Relaxed crystal structures

Tm2BeO4 (Pnma), relaxed in r2SCAN:
{"group": "Pnma", "cell": {"a": 10.216, "b": 3.448, "c": 9.836}, "sites": [["Tm", "4c", 0.1161, 0.25, 0.5882], ["Tm", "4c", 0.0926, 0.25, 0.1799], ["Be", "4c", 0.192, 0.25, 0.8753], ["O", "4c", 0.0418, 0.25, 0.851], ["O", "4c", 0.2759, 0.25, 0.7446], ["O", "4c", 0.2495, 0.25, 0.0186], ["O", "4c", 0.0158, 0.25, 0.3861]]}

BaSc2O4 (Cmcm), relaxed in PBE0:
{"group": "Cmcm", "cell": {"a": 3.244, "b": 10.635, "c": 10.89}, "sites": [["Ba", "4c", 0, 0.3901, 0.25], ["Sc", "8f", 0, 0.1374, 0.0693], ["O", "4c", 0, 0.0801, 0.25], ["O", "4b", 0, 0.5, 0], ["O", "8f", 0, 0.2405, 0.5975]]}

SrSc2O4 (Cmcm), relaxed in r2SCAN:
{"group": "Cmcm", "cell": {"a": 3.178, "b": 10.445, "c": 10.597}, "sites": [["Sr", "4c", 0, 0.3884, 0.25], ["Sc", "8f", 0, 0.1351, 0.0706], ["O", "4c", 0, 0.0645, 0.25], ["O", "4b", 0, 0.5, 0], ["O", "8f", 0, 0.2371, 0.6045]]}

SrTm2O4 (Cmcm), relaxed in r2SCAN:
{"group": "Cmcm", "cell": {"a": 3.307, "b": 10.945, "c": 10.984}, "sites": [["Sr", "4c", 0, 0.3871, 0.25], ["Tm", "8f", 0, 0.1334, 0.0722], ["O", "4c", 0, 0.0501, 0.25], ["O", "4b", 0, 0.5, 0], ["O", "8f", 0, 0.2364, 0.6074]]}

BaTm2O4 (Cmcm), relaxed in r2SCAN:
{"group": "Cmcm", "cell": {"a": 3.371, "b": 11.109, "c": 11.307}, "sites": [["Ba", "4c", 0, 0.3875, 0.25], ["Tm", "8f", 0, 0.1347, 0.0704], ["O", "4c", 0, 0.0654, 0.25], ["O", "4b", 0, 0.5, 0], ["O", "8f", 0, 0.2399, 0.6008]]}

BaLu2O4 (Cmcm), relaxed in r2SCAN:
{"group": "Cmcm", "cell": {"a": 3.367, "b": 11.099, "c": 11.318}, "sites": [["Ba", "4c", 0, 0.3872, 0.25], ["Lu", "8f", 0, 0.1343, 0.0702], ["O", "4c", 0, 0.0658, 0.25], ["O", "4b", 0, 0.5, 0], ["O", "8f", 0, 0.2394, 0.6013]]}

BaTm2O4 (Pnma), relaxed in r2SCAN:
{"group": "Pnma", "cell": {"a": 10.307, "b": 3.391, "c": 11.951}, "sites": [["Ba", "4c", 0.2466, 0.25, 0.1496], ["Tm", "4c", 0.0726, 0.25, 0.3894], ["Tm", "4c", 0.0781, 0.25, 0.8919], ["O", "4c", 0.0696, 0.25, 0.5737], ["O", "4c", 0.2908, 0.25, 0.8452], ["O", "4c", 0.3865, 0.25, 0.5177], ["O", "4c", 0.4808, 0.25, 0.2828]]}

BaTm2O4 (P-6), relaxed in r2SCAN:
{"group": "P-6", "cell": {"a": 10.281, "c": 3.433}, "sites": [["Ba", "1a", 0, 0, 0], ["Ba", "1c", "1/3", "2/3", 0], ["Ba", "1f", "2/3", "1/3", 0.5], ["Tm", "3j", 0.3359, 0.0152, 0], ["Tm", "3k", 0.3302, 0.32, 0.5], ["O", "3j", 0.1407, 0.7857, 0], ["O", "3j", 0.4495, 0.2713, 0], ["O", "3k", 0.0474, 0.4872, 0.5], ["O", "3k", 0.2228, 0.0665, 0.5]]}
